Relaxed point defects in Hg2TlI (Cmcm)

Each is one defect in a periodic cell, named by the atoms that it adds and removes. Nearby atoms may have rearranged, and its site needn't be the most stable one. Unless it was free, the lattice is the bulk crystal's, which may come from another functional.

One interstitial H atom (HHg24I12Tl12, charge +1), relaxed in HSE06:
49
Lattice="0 0 9.6386 -7.2305 -11.2623 0 7.2305 -11.2623 0" pbc="T T T"
Tl 0.172 -7.965 0.983
Tl 2.393 -18.706 1.115
Hg -2.528 -10.167 1.073
Hg 0.07 -21.341 1.233
Tl -2.349 -18.761 1.204
I -2.393 -15.461 1.163
I 2.463 -15.403 1.226
Hg -4.869 -12.509 1.181
Hg 4.987 -12.447 1.176
Hg -0.001 -12.319 1.166
Hg 2.625 -10.192 1.274
I -0.132 -4.448 1.321
H -1.19 -5.652 2.362
I -2.214 -6.859 3.442
Hg -2.469 -12.433 3.507
Hg -4.774 -10.018 3.55
I 2.41 -7.125 3.546
I 0.036 -18.297 3.609
Tl -4.759 -15.086 3.648
Tl -0.003 -14.997 3.559
Hg 2.331 -12.329 3.624
Hg -0.089 -10.111 3.612
Hg 0.13 -1.136 3.64
Hg 4.924 -10.179 3.66
Tl 4.706 -14.625 3.794
Hg -0.061 -12.465 5.922
Hg -2.474 -10.08 5.929
Hg 0.076 -21.356 6.018
Tl -2.375 -18.802 5.963
Tl 2.398 -18.735 6.033
I -2.398 -15.491 6.049
I 2.395 -15.46 6.015
Hg -4.815 -12.441 5.97
Hg 2.451 -10.147 6.026
Tl 0.08 -7.531 6.028
I 0.007 -4.222 5.984
Hg 4.908 -12.33 6.175
Hg -2.519 -12.423 8.334
Hg -0.058 -10.265 8.251
I 0.049 -18.235 8.364
Tl 4.79 -15.049 8.378
Hg -4.881 -10.077 8.395
I -2.368 -7.094 8.417
I 2.461 -7.095 8.396
Tl 2.453 -3.822 8.38
Hg 0.081 -1.23 8.442
Tl 0.023 -14.916 8.455
Hg 2.476 -12.344 8.486
Hg 4.955 -10.042 8.485

One interstitial H atom (HHg24I12Tl12, atomic moments summing to 0.4 μB), relaxed in HSE06:
49
Lattice="0 0 9.6386 -7.2305 -11.2623 0 7.2305 -11.2623 0" pbc="T T T"
Hg -2.498 -10.086 1.023
Tl 2.399 -18.767 1.227
I -2.423 -15.49 1.213
I 2.402 -15.475 1.217
Hg 4.92 -12.454 1.245
Hg -0.05 -12.428 1.207
Tl 0.009 -7.624 1.224
Tl 4.805 -7.519 1.242
I 0.034 -4.302 1.201
Hg 0.074 -21.295 1.319
Hg -4.742 -12.441 1.326
Hg 2.433 -10.212 1.263
Hg -2.509 -12.431 3.441
I -0.012 -18.282 3.628
Tl 0.007 -14.976 3.609
Hg -0.008 -10.147 3.587
I -2.42 -7.076 3.615
I 2.418 -7.127 3.647
Tl -2.379 -3.781 3.614
Tl 2.381 -3.85 3.649
Hg 0.02 -1.227 3.634
Hg 2.49 -12.468 3.718
Hg -4.842 -10.092 3.669
Hg 4.842 -10.147 3.655
Hg -0.074 -12.43 5.938
Hg -2.457 -10.149 5.918
Hg -0.005 -21.339 5.967
Tl 2.392 -18.737 6.023
I -2.384 -15.513 6.011
I 2.432 -15.452 6.034
Hg -4.86 -12.5 6.018
Tl -0.024 -7.622 6.019
Hg 4.928 -12.423 6.121
Hg 2.439 -10.163 6.071
Tl 4.83 -7.552 6.058
I -0.025 -4.304 6.054
Hg -2.523 -12.416 8.334
Hg -4.97 -10.01 8.345
Hg -0.192 -1.237 8.289
I -0.01 -18.237 8.45
Tl -0.002 -14.939 8.431
Hg 0.008 -10.235 8.409
I -2.398 -7.131 8.436
Tl 2.44 -3.872 8.418
Hg 2.512 -12.429 8.474
I 2.38 -7.156 8.452
Tl -2.437 -3.856 8.489
Hg 4.933 -10.034 8.583
H -6.023 -12.612 9.552

One interstitial H atom (HHg24I12Tl12, charge -1), loosely relaxed in HSE06:
49
Lattice="0 0 9.6386 -7.2305 -11.2623 0 7.2305 -11.2623 0" pbc="T T T"
Hg -2.514 -10.081 1.093
I -2.418 -15.511 1.214
I 2.403 -15.505 1.214
Hg -0.063 -12.431 1.234
Hg 4.922 -12.447 1.209
Hg 2.379 -10.204 1.186
Tl -4.831 -7.557 1.223
Tl -0.014 -7.605 1.222
Tl 4.812 -7.567 1.231
I 0.024 -4.278 1.201
Hg 0.111 -21.337 1.328
Hg -4.767 -12.44 1.393
Hg -2.42 -12.456 3.524
I -0.014 -18.32 3.627
Tl 0.007 -14.975 3.613
Hg -0.022 -10.074 3.599
Hg 4.752 -10.142 3.583
I -2.434 -7.054 3.625
I 2.421 -7.095 3.629
Tl 2.398 -3.8 3.643
Tl -2.393 -3.741 3.607
Hg 0.015 -1.223 3.618
Hg 2.428 -12.454 3.678
Hg -4.731 -10.142 3.744
Hg -0.089 -21.382 5.921
Tl 2.375 -18.816 6.023
I -2.375 -15.515 6.017
I 2.416 -15.494 6.015
Hg -4.849 -12.505 6.045
Hg -0.031 -12.406 5.963
Hg 4.876 -12.414 6.027
Hg -2.364 -10.135 6.018
Hg 2.433 -10.097 6.019
Tl -0.007 -7.604 6.016
I -0.028 -4.276 6.049
Tl 4.827 -7.566 6.068
Hg -5.016 -10.088 8.328
Hg -0.21 -1.275 8.319
Tl 0.002 -14.912 8.432
Hg -2.499 -12.412 8.415
Hg 2.532 -12.438 8.401
I -2.409 -7.14 8.43
Tl 2.424 -3.79 8.433
I 0.002 -18.234 8.454
Hg 0.047 -10.213 8.453
I 2.379 -7.121 8.462
Tl -2.441 -3.829 8.467
Hg 4.947 -10.04 8.556
H -5.96 -12.642 9.496
